Relaxed point defects in MgSnBi2 (I-42d)

Each is one defect in a periodic cell, named by the atoms that it adds and removes. Nearby atoms may have rearranged, and its site needn't be the most stable one. Unless it was free, the lattice is the bulk crystal's, which may come from another functional.

One Sn vacancy (Bi24Mg12Sn11), relaxed in r2SCAN+rVV10:
47
Lattice="-10.0492 3.3497 -6.6162 -3.3497 10.0492 6.6162 -13.399 6.6995 -26.4649" pbc="T T T"
Mg -23.52 13.268 -29.826
Sn -20.472 9.487 -29.51
Bi -18.473 8.4 -24.869
Sn -16.754 13.332 -23.165
Bi -21.642 14.993 -21.648
Bi -15.09 8.291 -21.451
Bi -18.416 11.585 -21.525
Bi -13.208 6.343 -20.094
Mg -16.709 10.039 -19.787
Sn -20.028 13.339 -19.827
Bi -11.737 8.328 -18.338
Bi -15.016 11.742 -18.17
Bi -18.348 15.114 -18.186
Mg -10.141 6.683 -16.59
Sn -13.411 9.927 -16.553
Mg -16.849 13.24 -16.591
Sn -20.168 16.707 -16.55
Bi -11.728 4.972 -14.909
Bi -15.044 8.235 -14.837
Mg -13.312 6.629 -13.189
Mg -13.178 13.178 -13.231
Bi -8.368 5.006 -11.59
Bi -15.1 11.784 -11.65
Bi -11.763 8.403 -11.539
Bi -18.509 15.154 -11.543
Sn -10.062 6.686 -9.913
Mg -13.562 10.022 -9.939
Sn -16.844 13.385 -9.94
Mg -6.8 3.352 -9.848
Bi -11.761 11.582 -8.302
Bi -8.357 8.308 -8.161
Mg -9.945 3.396 -6.593
Mg -10.028 10.052 -6.573
Sn -13.39 13.322 -6.634
Sn -6.683 6.55 -6.536
Bi -11.704 8.319 -4.996
Bi -8.308 4.871 -4.782
Bi -5.18 4.774 -1.876
Bi -1.656 1.576 -1.657
Bi -8.381 8.199 -1.714
Bi -11.73 11.64 -1.605
Sn -3.363 3.357 -0.101
Mg -6.585 6.572 -0.132
Sn -9.909 9.999 -0.016
Bi -5.066 8.289 1.621
Bi -8.409 11.803 1.675
Mg -6.672 10.098 3.165

One Bi vacancy (Bi23Mg12Sn12), relaxed in r2SCAN+rVV10:
47
Lattice="-10.0492 3.3497 -6.6162 -3.3497 10.0492 6.6162 -13.399 6.6995 -26.4649" pbc="T T T"
Sn -20.559 10.128 -30.014
Mg -23.765 13.658 -29.583
Sn -16.863 9.962 -26.502
Bi -18.569 8.333 -24.765
Bi -15.095 8.298 -21.496
Bi -18.353 11.701 -21.481
Bi -21.722 15.107 -21.481
Sn -13.39 6.599 -19.83
Mg -16.704 10.014 -19.797
Sn -19.977 13.451 -19.814
Bi -18.229 15.379 -18.391
Bi -11.746 8.386 -18.193
Bi -15.093 11.773 -18.169
Mg -16.784 13.559 -16.626
Sn -20.126 16.687 -16.593
Mg -10.089 6.757 -16.497
Sn -13.428 10.068 -16.491
Bi -11.763 5.026 -14.896
Bi -15.109 8.376 -14.802
Bi -15.031 14.949 -14.834
Mg -13.474 6.629 -13.19
Mg -13.472 13.204 -13.137
Bi -15.334 11.455 -11.711
Bi -11.755 8.405 -11.627
Bi -8.381 5.037 -11.527
Mg -13.509 10.026 -9.98
Sn -16.748 13.353 -9.998
Mg -6.7 3.358 -9.858
Sn -10.153 6.698 -9.876
Bi -8.309 8.387 -8.419
Bi -11.771 11.63 -8.307
Mg -9.99 9.982 -6.732
Sn -7.164 6.38 -6.619
Sn -13.388 13.396 -6.621
Mg -9.069 3.994 -6.056
Bi -11.83 8.463 -5.06
Bi -8.489 11.692 -4.953
Bi -5.163 4.892 -1.852
Bi -8.296 8.29 -1.641
Bi -11.68 11.852 -1.416
Bi -1.374 1.549 -1.26
Mg -6.588 6.596 0.003
Sn -9.914 10.037 0.074
Bi -5.099 8.443 1.701
Bi -8.395 11.776 1.881
Sn -3.333 6.839 3.404
Mg -6.542 10.173 3.527
